Relaxed structures: amorphous SiO2/HfO2 with an oxide layer of 75% Na and 25% La

Each slab has the added oxide between SiO2 below and HfO2 above. Learned potentials melted, quenched and relaxed it. DFT then relaxed only its middle, for up to 12 steps.

A slab (Hf24La2Na6O102Si24), relaxed in r2SCAN:
158
Lattice="10.5 0 0 0 10.5 0 0 0 29" pbc="T T F"
O 0.076 7.246 5.436
O 2.615 6.814 5.612
O 3.907 4.44 6.017
O 7.717 6.801 5.965
O 5.443 2.107 6.103
O 1.752 9.341 6.078
O 6.523 4.466 6.154
Si 1.427 7.761 6.188
O 3.986 0.092 6.262
O 5.176 6.732 6.254
Si 3.738 6.014 6.445
Si 9.23 7.217 6.365
O 6.92 10.473 6.448
Si 5.208 3.607 6.58
O 9.103 8.836 6.551
Si 6.545 5.991 6.721
Si 5.449 0.635 6.782
Si 2.524 10.424 7.01
O 1.488 1.186 7.236
Si 8.323 10.082 7.219
O 9.348 0.839 7.421
O 10.342 3.313 7.45
O 9.539 5.99 7.409
O 1.266 7.563 7.804
Si 0.108 1.765 7.93
O 3.376 6.123 8.03
O 5.057 3.62 8.196
Si 10.142 4.735 8.23
O 5.37 0.556 8.402
O 6.45 5.825 8.372
O 2.964 9.984 8.528
O 7.96 9.428 8.645
O 1.083 5.178 8.841
Si 2.001 6.512 8.801
O 9.036 4.59 9.332
Si 5.653 4.68 9.259
Si 4.172 0.146 9.407
O 0.043 1.705 9.54
O 3.481 1.487 10.046
O 6.802 3.902 10.195
Si 7.728 9.118 10.204
O 2.241 7.093 10.253
O 4.635 5.184 10.406
O 6.741 7.816 10.56
O 4.621 9.671 10.583
Si 8.296 4.287 10.69
O 7.313 10.485 10.961
Si 10.33 1.958 11.123
O 8.952 8.354 11.088
O 9.421 3.301 11.403
Si 2.937 1.884 11.518
O 8.198 5.643 11.621
Si 7.855 7.224 11.642
O 1.327 1.956 11.722
O 9.589 0.735 11.902
O 3.385 3.377 11.857
Si 4.156 4.788 11.913
Si 2.152 7.174 11.887
Si 4.053 9.674 12.101
O 2.825 8.656 12.221
Si 7.951 0.736 12.287
O 3.251 6.047 12.427
O 3.528 0.685 12.476
O 0.748 7.088 12.554
O 7.448 2.121 12.743
Na 0.484 9.404 12.858
O 5.262 4.606 13.078
O 5.243 9.239 13.093
O 7.328 7.56 13.169
O 7.789 10.125 13.532
Na 8.608 3.769 13.769
Si 6.686 8.966 13.802
Si 4.977 3.704 14.519
O 1.402 0.153 14.569
O 5.28 2.177 14.565
Na 0.726 6.262 14.711
Na 3.588 0.963 14.897
O 3.509 4.218 15.035
La 4.319 6.555 15.007
O 2.504 7.554 15.12
Na 7.252 1.501 15.292
O 9.469 5.113 15.345
O 6.361 8.714 15.332
O 6.075 4.567 15.449
Na 7.846 6.563 15.423
O 9.377 2.479 15.595
Hf 0.453 1.312 15.73
O 1.791 2.214 16.803
La 2.38 9.005 16.793
Hf 9.393 4.128 16.971
O 4.453 0.005 17.139
O 0.317 7.72 17.141
O 4.545 7.858 17.059
O 0.367 0 17.214
O 7.735 5.326 17.34
O 4.178 5.359 17.322
O 7.852 7.94 17.328
O 7.872 10.466 17.301
O 0.859 4.859 17.371
Hf 5.999 4.214 17.458
Hf 6.069 9.167 17.455
O 7.325 2.735 17.611
Hf 2.685 3.918 17.666
O 4.548 2.827 17.812
Hf 9.459 9.034 17.834
O 9.76 2.404 18.433
Hf 4.151 1.13 18.796
Hf 7.98 1.294 18.788
Hf 0.724 6.456 18.77
Hf 4.223 6.74 18.828
O 2.444 7.655 18.764
Hf 0.886 1.325 18.881
Hf 7.784 6.597 18.902
O 6.015 7.888 19.078
O 6.044 0.266 19.218
O 2.446 2.552 19.185
O 9.489 5.227 19.223
O 2.492 10.473 19.203
O 2.549 5.207 19.307
O 6.005 5.246 19.271
O 9.52 7.757 19.331
O 9.568 10.492 19.362
O 0.778 6.403 20.941
O 4.261 6.404 20.942
O 7.771 6.398 20.939
O 0.775 1.156 20.96
O 4.266 1.156 20.959
O 7.772 1.151 20.957
O 7.773 3.869 21.143
O 0.776 9.128 21.143
O 4.271 9.128 21.143
O 7.773 9.124 21.136
O 0.773 3.874 21.152
O 4.273 3.875 21.153
Hf 2.523 4.991 21.431
Hf 6.024 4.986 21.427
Hf 9.523 4.985 21.426
Hf 2.523 10.247 21.44
Hf 6.024 10.242 21.435
Hf 9.525 10.241 21.436
Hf 0.773 2.404 22.547
Hf 4.273 2.405 22.546
Hf 7.773 2.402 22.543
Hf 7.774 7.65 22.522
Hf 0.775 7.651 22.527
Hf 4.271 7.653 22.528
O 2.522 1.109 22.922
O 6.023 1.106 22.913
O 9.523 1.104 22.915
O 2.522 6.359 22.906
O 6.021 6.357 22.893
O 9.524 6.354 22.894
O 9.52 3.549 22.964
O 2.523 3.553 22.966
O 6.026 3.551 22.965
O 2.523 8.801 22.959
O 6.025 8.797 22.954
O 9.522 8.794 22.952

A slab (Hf24La2Na6O102Si24), relaxed in r2SCAN:
158
Lattice="10.5 0 0 0 10.5 0 0 0 29" pbc="T T F"
O 3.533 9.895 5.446
O 1.272 0.677 5.535
O 3.287 2.171 5.502
O 3.229 7.18 5.795
O 9.991 2.781 5.889
Si 2.821 0.724 6.049
O 2.45 4.68 6.012
O 9.232 0.253 6.238
O 5.011 3.895 6.189
Si 0.002 1.269 6.296
O 7.404 2.807 6.345
Si 3.462 3.5 6.408
Si 3.416 8.642 6.476
Si 2.376 6.126 6.706
Si 8.826 3.444 6.816
O 8.62 5.064 6.915
O 0.836 6.633 6.868
Si 6.089 3.212 7.193
O 1.993 8.897 7.272
O 4.726 8.61 7.409
O 7.237 9.408 7.363
Si 8.752 9.887 7.537
O 6.768 6.92 7.609
O 3.221 0.674 7.655
O 9.786 8.64 7.71
Si 0.744 7.982 7.799
O 0.48 1.343 7.855
O 5.498 1.942 8.015
O 3.233 3.182 8.008
Si 7.53 5.58 8.031
Si 6.188 8.374 8.027
O 6.457 4.384 8.244
O 3.021 6.167 8.221
O 9.069 2.975 8.358
Si 3.953 1.817 8.557
O 8.807 0.345 8.856
Si 9.789 1.639 8.915
O 1.028 7.543 9.318
O 8.069 5.835 9.578
Si 2.487 6.86 9.638
O 6.046 8.382 9.645
O 3.408 8.181 9.777
O 3.793 1.908 10.118
Na 2.836 3.917 10.271
O 10.375 1.902 10.375
Si 4.728 8.58 10.565
O 4.644 10.158 10.817
Na 8.42 3.563 10.861
O 2.485 5.9 10.857
O 9.199 7.972 10.94
Si 8.6 6.54 11.102
O 2.025 0.396 11.244
Si 3.636 0.79 11.32
Si 0.907 1.581 11.623
Na 0.463 8.974 11.581
O 9.428 5.311 11.73
O 1.7 2.88 12.04
O 4.653 7.812 11.972
Na 1.026 5.132 12.25
O 7.339 6.724 12.31
O 4.185 1.411 12.646
O 0.027 0.878 12.784
O 8.367 2.425 12.923
Na 6.367 1.466 13.546
Si 4.229 7.887 13.524
Na 8.733 4.458 13.636
Si 9.419 1.617 13.795
Si 6.915 6.67 13.853
O 3.079 6.777 13.903
O 3.589 9.339 13.89
La 2.938 2.395 14.264
O 6.657 5.137 14.288
O 5.635 7.601 14.272
O 1.751 4.56 14.369
O 0.999 9.301 14.575
O 8.712 0.479 14.714
O 10.375 2.59 14.767
O 5.034 2.77 14.8
O 8.091 7.215 14.982
Si 2.657 5.734 15.068
Si 2.495 9.553 15.122
La 9.573 9.166 15.652
O 2.625 0.548 15.803
O 9.341 5.108 15.77
O 3.979 5.154 15.802
Hf 5.875 4.12 15.881
Hf 0.441 3.989 16.056
O 2.87 8.394 16.169
O 1.698 5.85 16.411
Si 8.336 6.236 16.37
O 7.23 2.789 16.554
O 6.927 5.772 16.947
O 2.159 3.057 16.959
O 9.264 7.124 17.401
O 9.303 0.072 17.628
O 9.823 3.103 17.614
O 4.681 3.578 17.651
Hf 8.286 1.793 17.811
Hf 3.124 4.97 17.848
Hf 2.787 1.291 17.943
O 4.262 10.28 17.852
O 4.199 6.748 17.991
Hf 3.017 8.48 18.119
O 1.633 10.076 18.207
O 1.28 4.886 18.775
O 1.517 7.508 18.884
O 6.638 1.527 19.032
O 6.554 8.56 19.083
Hf 10.262 6.812 19.219
O 1.309 1.724 19.302
Hf 10.48 10.456 19.313
Hf 0.166 3.423 19.419
Hf 5.535 3.362 19.421
Hf 5.663 6.774 19.358
Hf 5.516 10.239 19.373
O 6.584 5.019 19.536
O 4.049 1.621 19.704
O 9.265 1.636 19.781
O 3.973 4.886 19.79
O 9.58 8.646 19.81
O 9.412 5.051 19.861
O 4.11 8.638 19.877
O 5.228 6.834 21.447
O 5.227 3.332 21.451
O 10.48 3.327 21.467
O 10.479 6.829 21.468
O 5.226 10.335 21.45
O 10.478 10.325 21.465
O 2.702 3.332 21.649
O 2.699 6.832 21.644
O 2.699 10.329 21.646
O 7.953 3.335 21.656
O 7.955 6.837 21.656
O 7.951 10.338 21.657
Hf 3.819 1.582 21.932
Hf 3.818 5.084 21.931
Hf 3.818 8.582 21.929
Hf 9.069 8.588 21.95
Hf 9.07 1.585 21.951
Hf 9.07 5.085 21.952
Hf 1.239 3.329 23.046
Hf 6.48 3.336 23.039
Hf 1.238 6.83 23.046
Hf 6.48 6.837 23.036
Hf 1.237 10.328 23.044
Hf 6.478 10.337 23.039
O 5.188 1.588 23.407
O 10.447 1.579 23.42
O 5.187 5.089 23.405
O 10.442 5.077 23.424
O 5.187 8.586 23.403
O 10.443 8.585 23.423
O 2.389 1.578 23.463
O 7.63 1.588 23.474
O 2.385 5.083 23.464
O 7.627 5.087 23.468
O 2.386 8.577 23.464
O 7.627 8.588 23.469

A slab (Hf24La2Na6O102Si24), relaxed in r2SCAN:
158
Lattice="10.5 0 0 0 10.5 0 0 0 28" pbc="T T F"
O 6.418 1.572 5.037
O 4.098 6.416 5.038
O 6.151 4.342 5.063
O 1.29 6.825 5.082
O 8.534 3.008 5.21
O 9.166 7.465 5.183
O 7.341 9.453 5.344
O 0.769 2.7 5.609
Si 6.956 3.012 5.606
O 6.619 6.899 5.614
O 4.811 10.078 5.602
O 10.021 4.987 5.672
Si 5.498 5.743 5.67
Si 6.309 0.128 5.796
Si 10.364 6.546 5.812
Si 2.75 7.057 5.777
Si 7.791 7.989 5.897
Si 9.867 3.431 6.018
O 2.774 8.665 6.008
O 2.642 0.963 6.067
Si 3.431 10.082 6.431
Si 2.055 2.389 6.565
O 3.116 3.634 6.586
O 6.863 2.955 7.24
O 5.06 5.32 7.177
O 2.64 6.227 7.171
O 6.517 0.387 7.381
O 10.346 6.828 7.423
Si 3.524 4.917 7.53
O 8.091 8.083 7.505
O 9.66 3.035 7.592
O 3.594 10.123 8.037
O 1.585 2.335 8.123
Si 6.589 1.735 8.267
Si 9.029 7.041 8.344
O 8.13 5.674 8.518
Si 0.096 2.214 8.589
O 10.07 0.73 8.968
O 3.232 4.466 9.002
O 1.714 8.584 9.044
O 5.295 2.022 9.215
Si 2.906 9.542 9.431
O 7.718 1.52 9.462
O 5.721 6.413 9.581
Na 1.315 6.624 9.59
Si 7.068 5.517 9.786
O 9.41 7.548 9.838
O 6.689 3.972 10.046
O 10.111 2.806 10.102
O 4.214 8.629 10.056
Si 9.112 1.29 10.2
O 2.529 0.086 10.582
Si 5.611 2.869 10.579
Si 3.217 4.645 10.597
Si 4.723 7.229 10.607
Na 0.394 9.423 10.607
O 3.409 6.226 10.842
O 1.754 4.161 11.021
O 9.935 5.27 11.035
O 4.35 3.687 11.183
O 7.7 6.041 11.19
Si 0.191 3.917 11.341
Si 9.276 6.827 11.373
O 9.336 0.632 11.596
O 6.097 1.962 11.826
O 0.32 7.284 12
O 5.441 7.437 12.017
Na 3.37 9.389 12.315
O 8.484 7.916 12.4
Na 7.271 10.23 12.456
O 0.016 3.051 12.634
O 0.757 9.634 13.033
Hf 0.465 1.123 13.224
Hf 6.181 5.928 13.174
O 6.865 4.034 13.271
Si 6.291 2.533 13.413
Si 0.672 8.052 13.425
O 4.503 5.377 13.772
O 7.386 1.544 14.025
O 2.188 1.616 14.103
O 2.059 7.624 14.105
Si 8.426 7.936 14.061
O 4.913 2.369 14.27
O 4.229 9.629 14.415
O 7.437 6.726 14.51
O 9.975 7.666 14.485
O 7.912 9.384 14.466
O 9.976 1.26 14.791
Hf 3.729 0.927 15.141
La 3.152 4.485 15.382
Hf 8.057 0.537 15.647
Hf 3.208 8.443 15.613
Na 8.404 4.541 15.807
O 3.837 6.521 16.107
O 2.289 10.18 16.173
O 1.091 4.66 16.412
O 6.238 0.223 16.466
O 9.584 10.127 16.689
La 0.639 1.529 16.848
O 3.405 2.156 16.768
O 8.726 2.269 16.908
O 4.292 8.764 17.317
O 9.01 5.885 17.54
O 6.164 5.749 17.614
Hf 0.49 5.712 17.998
O 7.649 8.441 17.995
Hf 4.184 6.464 18.097
Hf 5.907 9.642 18.13
O 2.207 6.864 18.184
O 6.332 3.061 18.334
O 3.86 4.457 18.285
Hf 4.429 2.577 18.434
Hf 9.331 9.494 18.536
Hf 7.525 6.538 18.625
O 7.681 0.419 18.831
Hf 8.093 2.284 18.754
Na 2.359 9.13 18.827
O 0.006 0.676 18.982
O 4.962 0.687 19.047
O 10.341 7.827 18.993
O 0.062 4.138 19.076
O 5.534 7.696 19.144
O 3.866 2.486 20.659
O 9.116 2.486 20.662
O 3.866 5.988 20.659
O 9.116 5.987 20.661
O 3.867 9.486 20.658
O 9.116 9.484 20.66
O 1.143 2.483 20.861
O 6.395 2.485 20.857
O 1.144 5.983 20.859
O 6.395 5.984 20.856
O 1.145 9.484 20.858
O 6.394 9.486 20.855
Hf 0.033 0.731 21.146
Hf 5.284 0.736 21.143
Hf 0.032 4.232 21.147
Hf 5.283 4.236 21.142
Hf 0.032 7.733 21.146
Hf 5.282 7.735 21.141
Hf 2.619 2.483 22.246
Hf 7.869 2.484 22.246
Hf 2.62 5.982 22.246
Hf 7.869 5.984 22.246
Hf 2.621 9.482 22.245
Hf 7.868 9.484 22.245
O 3.917 0.735 22.615
O 9.165 0.733 22.619
O 3.915 4.235 22.614
O 9.165 4.236 22.62
O 3.916 7.735 22.617
O 9.165 7.735 22.621
O 1.474 0.732 22.671
O 6.723 0.736 22.668
O 1.474 4.233 22.674
O 6.724 4.236 22.67
O 1.476 7.733 22.671
O 6.724 7.735 22.668

A slab (Hf24La2Na6O102Si24), relaxed in r2SCAN:
158
Lattice="10.5 0 0 0 10.5 0 0 0 29" pbc="T T F"
O 2.559 4.74 5.429
O 4.433 6.752 5.443
O 5.259 4.156 5.499
O 10.474 4.151 5.766
Si 4.066 5.213 5.877
O 2.59 8.597 5.876
O 5.133 9.379 5.939
O 5.955 1.586 5.984
O 7.864 3.404 6.177
O 10.284 9.016 6.154
Si 4.122 8.143 6.282
Si 6.244 3.152 6.363
Si 1.242 4.993 6.381
O 0.971 6.608 6.412
O 7.634 10.082 6.44
Si 6.064 0.06 6.597
Si 1.165 8.214 6.583
Si 9.262 3.897 6.841
Si 8.955 9.348 7.079
O 3.843 5.244 7.476
O 9.126 5.378 7.483
O 8.441 7.936 7.653
O 5.896 3.523 7.909
O 1.379 4.453 7.932
O 4.256 7.725 7.88
O 5.434 0.229 8.097
O 9.848 2.943 8.055
O 1.408 8.662 8.116
O 6.817 6.023 8.257
Si 8.358 6.497 8.333
O 9.446 10.3 8.293
Si 3.867 6.323 8.67
Si 0.545 3.571 9.03
Si 6.134 4.733 8.97
O 2.49 6.632 9.448
O 1.769 2.558 9.542
Si 5.856 0.567 9.616
Si 1.776 8.088 9.588
O 4.891 5.623 9.658
Si 8.962 0.146 9.797
O 7.455 0.697 9.756
O 8.8 6.694 9.892
O 5.215 1.93 10.099
O 2.747 9.174 10.198
O 10.277 3.917 10.41
O 6.528 4.044 10.377
O 9.983 1.197 10.476
O 0.531 7.843 10.602
O 5.231 9.922 10.574
O 8.849 9.27 10.67
Si 9.455 7.784 10.925
Si 2.549 2.331 10.973
Si 5.344 3.148 11.179
O 3.686 3.475 11.214
Si 3.721 9.841 11.303
O 3.088 0.861 11.379
Si 10.228 2.566 11.379
O 1.271 2.505 12.034
Na 6.191 8.635 12.106
O 9.099 7.438 12.472
O 9.245 2.559 12.569
O 3.932 8.981 12.591
O 5.828 2.992 12.654
Na 0.509 0.688 13.626
O 7.543 9.047 13.866
Na 1.604 3.885 14.001
Si 8.613 7.804 14.026
La 7.587 2.76 14.129
Na 4.072 7.399 14.198
O 6.367 0.85 14.603
O 7.923 6.528 14.715
O 9.831 8.343 14.959
Si 6.661 9.867 15.042
O 9.911 3.927 15.131
O 9.418 1.176 15.264
O 5.377 8.954 15.343
O 1.292 2.157 15.45
O 4.983 5.672 15.487
Si 10.182 2.521 15.844
O 2.168 5.014 15.834
O 3.463 0.6 15.928
Na 4.989 2.367 15.93
O 6.904 3.815 16.023
Hf 6.848 5.692 16.278
O 3.155 7.625 16.325
Si 2.015 1.076 16.443
La 0.209 6.08 16.434
O 7.561 9.843 16.434
O 1.082 10.247 16.384
Hf 9.66 9.791 16.539
Hf 3.964 9.296 16.755
Hf 3.633 5.665 16.957
O 9.848 2.536 17.402
O 8.635 5.758 17.48
O 9.85 8.251 17.794
O 5.779 1.617 17.877
O 2.103 1.686 17.916
O 5.748 6.545 17.851
O 1.926 6.243 18.202
O 5.396 9.296 18.188
O 4.339 4.132 18.299
Hf 6.984 0.101 18.411
O 9.089 0.168 18.389
O 2.82 9.384 18.541
Hf 9.265 2.298 19.268
Hf 5.503 2.893 19.303
O 7.468 3.829 19.326
Hf 8.761 5.315 19.427
Hf 5.793 7.705 19.421
Hf 2.149 0.544 19.545
O 10.222 4.038 19.498
Hf 1.985 7.735 19.475
Na 2.002 4.01 19.589
Hf 9.421 8.791 19.731
O 7.368 9.123 19.706
O 0.772 9.431 19.887
O 7.371 1.45 19.956
O 3.865 1.654 20.039
O 0.047 6.971 20.025
O 3.887 7.226 20.025
O 0.439 1.531 20.068
O 7.465 6.739 20.083
O 2.122 0.107 21.668
O 5.62 0.108 21.668
O 9.124 0.108 21.669
O 2.12 5.359 21.667
O 5.622 5.359 21.667
O 9.123 5.358 21.666
O 2.122 2.633 21.86
O 5.622 2.634 21.863
O 9.119 2.634 21.86
O 2.121 7.885 21.859
O 5.622 7.885 21.862
O 9.121 7.884 21.86
Hf 0.37 6.769 22.149
Hf 3.871 6.77 22.149
Hf 7.371 6.77 22.149
Hf 0.37 1.519 22.15
Hf 3.871 1.518 22.151
Hf 7.37 1.519 22.151
Hf 2.122 4.105 23.25
Hf 5.622 4.105 23.25
Hf 9.121 4.106 23.25
Hf 2.122 9.355 23.251
Hf 5.622 9.355 23.252
Hf 9.123 9.355 23.252
O 0.372 0.149 23.625
O 3.871 0.149 23.626
O 7.371 0.148 23.625
O 0.37 5.399 23.623
O 3.87 5.399 23.623
O 7.373 5.398 23.623
O 0.371 2.958 23.673
O 3.872 2.958 23.676
O 7.371 2.957 23.678
O 0.372 8.207 23.675
O 3.87 8.207 23.675
O 7.372 8.207 23.677

A slab (Hf24La2Na6O102Si24), relaxed in r2SCAN:
158
Lattice="10.5 0 0 0 10.5 0 0 0 28" pbc="T T F"
O 8.712 0.802 5.092
O 0.924 1.578 5.206
O 3.072 6.178 5.247
O 3.571 0.845 5.259
O 9.361 3.34 5.334
O 2.744 3.464 5.347
O 8.337 8.736 5.533
O 6.132 10.405 5.49
Si 9.87 1.815 5.671
O 0.664 5.128 5.655
O 8.807 6.131 5.743
O 4.128 8.732 5.717
Si 2.43 1.911 5.776
Si 7.721 10.218 5.835
Si 2.249 4.91 5.896
Si 4.583 10.281 6.016
Si 9.651 4.77 6.077
Si 3.612 7.319 6.304
Si 8.448 7.494 6.573
O 4.711 6.505 7.182
O 9.931 1.533 7.275
O 7.008 7.413 7.267
O 2.352 7.602 7.313
O 2.51 1.845 7.403
O 7.852 10.403 7.448
O 2.392 4.998 7.521
O 4.439 0.126 7.619
O 9.295 4.494 7.65
O 7.606 2.42 7.944
O 9.434 7.773 7.851
O 6.715 4.896 8.032
Si 6.062 6.389 8.042
Si 8.604 1.15 8.129
Si 3.667 1.329 8.421
Si 7.96 3.932 8.402
Si 2.115 6.365 8.352
O 4.771 2.489 8.797
O 0.646 6.388 9.064
Si 10.042 7.593 9.308
O 5.684 6.838 9.548
O 3.022 0.407 9.554
O 9.116 0.791 9.6
O 3.024 6.825 9.612
O 4.164 4.715 9.77
O 0.056 9.021 9.887
O 8.282 3.843 10.018
Na 0.662 3.933 9.982
O 8.877 6.983 10.23
Si 4.353 3.219 10.254
Si 4.344 6.21 10.337
Si 10.071 10.422 10.63
O 2.827 2.64 10.695
Si 2.479 1.033 10.933
O 0.886 0.853 10.953
Na 5.408 8.569 11.188
O 5.323 3.159 11.481
Si 8.321 3.932 11.683
O 4.515 6.539 11.847
Si 8.432 6.954 11.794
O 3.36 0.289 12.029
O 9.952 3.748 11.97
O 9.256 10.205 11.953
O 7.846 5.454 12.065
O 7.361 8.035 12.22
O 1.342 5.291 12.688
O 9.804 7.096 12.65
O 7.596 3.011 12.762
O 5.54 1.081 13.34
Si 0.451 4 13.258
Si 4.3 0.012 13.354
O 5.112 9.126 13.364
La 7.554 10.102 13.396
Hf 5.502 3.139 13.549
Na 3.182 6.276 13.507
Si 0.413 6.405 13.568
Na 5.984 6.965 13.779
O 0.978 2.708 13.961
O 3.668 2.773 14.068
O 1.274 7.474 14.327
O 10.222 5.065 14.39
O 3.236 0.036 14.559
O 4.903 5.093 14.66
Na 8.374 3.804 15.038
O 8.662 9.128 15.141
Hf 2.44 1.788 15.237
O 6.431 2.836 15.304
O 2.364 5.183 15.65
O 0.921 0.615 15.844
Na 4.478 8.946 15.797
Si 3.966 5.11 15.987
La 0.492 8.898 16.072
O 6.431 7.824 16.278
O 6.227 0.189 16.406
O 4.209 6.529 16.844
O 10.284 6.676 16.841
Hf 7.665 9.463 16.826
O 3.679 1.129 16.867
Hf 5.66 2.04 16.914
O 1.682 2.983 16.926
O 9.671 3.446 16.902
Hf 0.744 4.909 16.896
O 4.276 3.795 16.98
O 9.332 0.025 17.29
Hf 0.078 1.571 17.471
O 2.48 8.789 17.748
Hf 6.132 6.931 18.027
O 7.066 2.532 18.129
O 7.587 5.546 18.168
O 2.162 5.166 18.386
Hf 3.028 3.131 18.548
O 7.634 8.247 18.474
Hf 3.184 6.961 18.645
Hf 9.271 7.027 18.624
Hf 3.323 10.48 18.553
Hf 8.511 3.694 18.653
O 1.867 1.331 18.758
O 4.725 8.531 18.948
O 4.552 1.79 19.024
O 10.083 5.158 19.021
O 10.384 8.515 19.039
O 4.778 5.661 19.083
O 9.796 2.103 19.151
O 3.502 0.02 20.7
O 8.755 0.015 20.698
O 3.503 3.508 20.691
O 8.757 3.526 20.69
O 3.508 6.997 20.697
O 8.76 7.026 20.689
O 0.781 0.017 20.905
O 6.027 0.018 20.894
O 0.78 3.519 20.892
O 6.032 3.517 20.878
O 0.787 7.02 20.889
O 6.033 7.013 20.88
Hf 4.911 1.769 21.181
Hf 10.168 1.769 21.183
Hf 4.912 5.264 21.175
Hf 10.167 5.272 21.176
Hf 4.919 8.763 21.178
Hf 10.167 8.767 21.188
Hf 2.252 0.015 22.288
Hf 7.499 0.019 22.279
Hf 2.251 3.515 22.279
Hf 7.496 3.521 22.271
Hf 2.251 7.011 22.282
Hf 7.501 7.017 22.271
O 8.787 1.775 22.645
O 8.788 5.276 22.642
O 3.543 8.759 22.645
O 1.101 1.77 22.713
O 3.542 1.768 22.657
O 6.349 1.774 22.704
O 1.098 5.269 22.709
O 3.541 5.255 22.651
O 6.346 5.268 22.7
O 1.103 8.761 22.718
O 6.352 8.765 22.702
O 8.791 8.768 22.654

A slab (Hf24La2Na6O102Si24), relaxed in r2SCAN:
158
Lattice="10.5 0 0 0 10.5 0 0 0 29" pbc="T T F"
O 4.519 5.859 5.489
O 6.736 7.377 5.628
O 4.384 8.617 5.59
O 4.951 3.143 5.823
O 5.227 0.574 6.025
O 8.844 5.83 5.966
Si 5.155 7.275 6.011
O 8.979 3.137 6.165
O 2.621 10.382 6.277
O 0.638 4.596 6.422
Si 4.517 4.554 6.48
Si 4.161 9.939 6.497
Si 8.043 7.101 6.562
O 9.036 8.365 6.624
O 8.569 0.456 6.671
O 1.422 2.11 6.732
Si 9.541 4.578 6.681
Si 5.426 1.963 6.84
Si 8.461 1.982 7.187
O 3.075 4.313 7.173
Si 1.598 0.597 7.313
Si 1.624 3.633 7.287
O 6.899 2.22 7.406
Si 9.264 9.726 7.461
O 0.322 10.137 7.506
O 5.689 4.797 7.586
O 5.017 7.252 7.638
O 7.51 6.721 8.06
O 4.37 9.854 8.136
O 4.508 1.939 8.194
O 9.303 4.631 8.315
Si 6.006 6.187 8.359
O 9.339 2.092 8.568
O 2.257 0.732 8.791
O 1.1 3.578 8.84
O 8.564 9.489 8.928
Si 3.866 0.668 8.978
Si 10.008 3.449 9.2
O 5.679 5.947 9.919
O 4.513 0.481 10.427
Na 4.192 3.792 10.423
Si 8.384 9.353 10.506
O 9.768 3.627 10.767
O 8.455 7.771 10.804
O 4.945 8.279 10.755
O 6.954 10.015 11.013
O 9.764 10.039 11.128
O 3.456 5.994 11.213
Si 4.951 6.7 11.24
Si 5.322 9.774 11.252
O 1.045 5.237 11.981
O 2.013 9.664 12.117
Si 10.137 4.483 12.19
Na 9.127 1.632 12.267
O 9.023 5.708 12.325
Si 8.98 7.317 12.273
Si 0.397 9.504 12.256
O 3.057 3.77 12.53
Si 2.596 5.361 12.497
O 0.001 7.938 12.493
O 5.636 6.402 12.628
O 4.697 9.946 12.736
O 9.914 3.453 13.331
O 7.98 8.086 13.258
Si 3.129 10.122 13.318
O 5.165 2.496 13.367
O 2.886 1.236 13.52
O 0.025 10.472 13.469
Si 3.622 2.751 13.71
Na 7.118 4.866 13.704
O 2.828 6.174 13.835
O 8.166 0.789 14.181
O 3.027 9.26 14.657
Si 9.433 10.472 14.703
Si 7.785 8.113 14.923
La 4.842 7.01 14.993
Na 1.329 7.47 14.955
La 6.061 1.413 15.185
Na 9.116 2.716 15.216
O 3.252 3.243 15.196
O 7.206 6.648 15.186
O 9.284 8.869 15.178
O 6.604 9.143 15.373
Na 1.685 1.466 15.495
O 6.959 3.464 15.458
O 10.234 0.613 15.897
O 4.821 5.388 16.837
O 4.931 0.107 17.137
O 1.409 5.326 17.133
O 4.832 8.03 17.203
O 1.446 8.122 17.155
O 1.612 0.076 17.332
O 8.214 0.088 17.269
O 1.403 2.821 17.292
O 5.044 2.807 17.262
Hf 3.202 4.049 17.337
O 8.641 5.283 17.266
O 8.643 2.815 17.382
Hf 6.844 4.074 17.363
O 8.404 8.113 17.358
Hf 10.161 9.515 17.459
Hf 6.659 9.347 17.639
Hf 3.204 9.429 17.646
Hf 10.283 4.17 17.797
Hf 4.917 6.644 18.719
Hf 1.46 6.765 18.703
Hf 8.394 1.443 18.821
Hf 1.493 1.482 18.819
Hf 4.967 1.504 18.813
O 3.219 5.549 18.847
O 6.645 5.612 18.778
Hf 8.465 6.708 18.759
O 10.179 0.366 18.936
O 3.284 0.319 19.122
O 6.612 0.313 19.104
O 3.219 2.88 19.135
O 6.751 2.876 19.184
O 10.275 5.622 19.164
O 3.175 8.109 19.203
O 6.624 8.085 19.227
O 10.246 8.155 19.158
O 10.282 2.855 19.329
O 1.469 1.722 20.912
O 4.961 1.72 20.913
O 8.456 1.72 20.914
O 1.465 6.979 20.887
O 4.958 6.974 20.891
O 8.457 6.975 20.888
O 1.465 4.249 21.097
O 4.961 4.247 21.108
O 8.461 4.246 21.103
O 1.468 9.505 21.085
O 4.97 9.503 21.088
O 8.465 9.504 21.086
Hf 3.212 3.131 21.399
Hf 6.71 3.133 21.401
Hf 10.214 3.134 21.395
Hf 3.217 8.386 21.367
Hf 6.716 8.385 21.37
Hf 10.216 8.389 21.366
Hf 1.468 0.465 22.489
Hf 4.968 0.465 22.492
Hf 8.466 0.464 22.491
Hf 1.464 5.727 22.476
Hf 4.961 5.727 22.483
Hf 8.463 5.727 22.478
O 3.21 7.019 22.845
O 6.71 7.019 22.846
O 10.212 7.019 22.837
O 3.215 1.759 22.874
O 6.71 1.761 22.875
O 10.215 1.76 22.865
O 3.209 4.576 22.92
O 6.713 4.579 22.918
O 10.215 4.579 22.912
O 3.219 9.815 22.904
O 6.72 9.816 22.909
O 10.217 9.816 22.904
